Relaxed structures from a DFT study of a free-standing 1.08 nm thick (0001) film of Os (P63/mmc); 5 atomic layers

They can include metastable forms, forms that only their symmetry keeps from distorting, and reference structures, such as a clean host or a free molecule. Many lattices were held, and may come from another functional.

A film (5 Os atoms), relaxed in PBEsol:
5
Lattice="2.7405 0 0 1.3703 2.3734 0 0 0 23.6" pbc="T T F"
Os 1.37 0.791 7.565
Os 2.741 1.582 9.622
Os 1.37 0.791 11.8
Os 2.741 1.582 13.978
Os 1.37 0.791 16.035

A film (5 Os atoms), relaxed in r2SCAN:
5
Lattice="2.7405 0 0 1.3703 2.3734 0 0 0 23.6" pbc="T T F"
Os 1.37 0.791 7.546
Os 2.741 1.582 9.622
Os 1.37 0.791 11.8
Os 2.741 1.582 13.978
Os 1.37 0.791 16.054
